Relaxed surfaces of CuSn (P63/mmc)

Miller indices refer to the conventional cell with roughly a = 4.1 Å, c = 5.1 Å. A slab's termination, or an adsorbate's site, needn't be the most stable one. Unless it was free, the lattice is the bulk crystal's, which may come from another functional.

A (11-20) slab (10 Cu and 10 Sn atoms), relaxed in r2SCAN:
20
Lattice="5.0209 0 0 0 7.1614 0 0 0 22.5493" pbc="T T F"
Sn 3.766 2.342 7.196
Sn 1.255 4.819 7.196
Cu 0 0 7.281
Cu 2.51 0 7.281
Sn 1.255 1.257 9.202
Cu 0 3.581 9.217
Cu 2.51 3.581 9.217
Sn 3.766 5.904 9.202
Cu 0 0 11.275
Cu 2.51 0 11.275
Sn 3.766 2.387 11.275
Sn 1.255 4.775 11.275
Sn 1.255 1.257 13.348
Cu 0 3.581 13.332
Cu 2.51 3.581 13.332
Sn 3.766 5.904 13.348
Cu 0 0 15.268
Cu 2.51 0 15.268
Sn 3.766 2.342 15.353
Sn 1.255 4.819 15.353

A (11-20) slab with H added as an adsorbate (20 Cu, 1 H and 20 Sn atoms), relaxed in r2SCAN with the first 24 atoms held:
41
Lattice="5.0209 7.1614 0 -5.0209 7.1614 0 0 0 22.5493" pbc="T T F"
Sn -1.255 2.342 5.946
Sn 1.255 4.819 5.946
Sn -1.255 9.503 5.946
Sn 1.255 11.981 5.946
Cu 0 0 6.031
Cu -2.51 7.161 6.031
Cu 0 7.161 6.031
Cu 2.51 7.161 6.031
Cu -2.51 3.581 7.967
Cu 0 3.581 7.967
Cu 2.51 3.581 7.967
Sn -1.255 5.904 7.952
Sn 3.766 5.904 7.952
Sn -3.766 8.419 7.952
Sn 1.255 8.419 7.952
Cu 0 10.742 7.967
Cu 0 0 10.025
Sn -1.255 2.387 10.025
Sn 1.255 4.775 10.025
Cu -2.51 7.161 10.025
Cu 0 7.161 10.025
Cu 2.51 7.161 10.025
Sn -1.255 9.548 10.025
Sn 1.255 11.936 10.025
Cu -2.507 3.583 12.028
Cu -0.004 3.583 12.028
Sn 3.766 5.857 12.019
Sn -1.255 5.9 12.077
Cu -2.519 10.698 12.109
Cu 0.008 10.698 12.108
Sn -3.844 8.382 12.154
Sn 1.335 8.382 12.155
Cu -2.517 7.131 14.013
Cu 0.007 7.131 14.013
Sn -1.255 2.431 14.097
Sn 1.203 4.79 14.056
Cu 2.549 7.095 14.107
Sn -1.255 9.444 14.083
Sn 1.308 11.951 14.056
Cu -0.038 14.258 14.106
H 3.767 6.543 15.046

A (11-20) slab with H added as an adsorbate (20 Cu, 1 H and 20 Sn atoms), relaxed in r2SCAN with the first 24 atoms held:
41
Lattice="5.0209 7.1614 0 -5.0209 7.1614 0 0 0 22.5493" pbc="T T F"
Sn -1.255 2.342 5.946
Sn 1.255 4.819 5.946
Sn -1.255 9.503 5.946
Sn 1.255 11.981 5.946
Cu 0 0 6.031
Cu -2.51 7.161 6.031
Cu 0 7.161 6.031
Cu 2.51 7.161 6.031
Cu -2.51 3.581 7.967
Cu 0 3.581 7.967
Cu 2.51 3.581 7.967
Sn -1.255 5.904 7.952
Sn 3.766 5.904 7.952
Sn -3.766 8.419 7.952
Sn 1.255 8.419 7.952
Cu 0 10.742 7.967
Cu 0 0 10.025
Sn -1.255 2.387 10.025
Sn 1.255 4.775 10.025
Cu -2.51 7.161 10.025
Cu 0 7.161 10.025
Cu 2.51 7.161 10.025
Sn -1.255 9.548 10.025
Sn 1.255 11.936 10.025
Cu 0.001 3.576 12.136
Sn -1.295 5.883 12.058
Sn 3.806 5.883 12.058
Sn -3.766 8.421 12.084
Sn 1.255 8.434 12.059
Cu -2.511 10.737 12.136
Cu 0.006 10.736 12.062
Cu 2.504 10.736 12.062
Sn -1.322 2.26 14.039
Cu -2.51 7.136 13.993
Cu 0.014 7.098 13.967
Cu 2.496 7.098 13.967
Sn -1.188 9.421 14.039
Cu -0.001 14.297 13.993
Sn 1.255 4.809 14.132
Sn 1.255 11.966 14.081
H 1.255 3.885 15.611
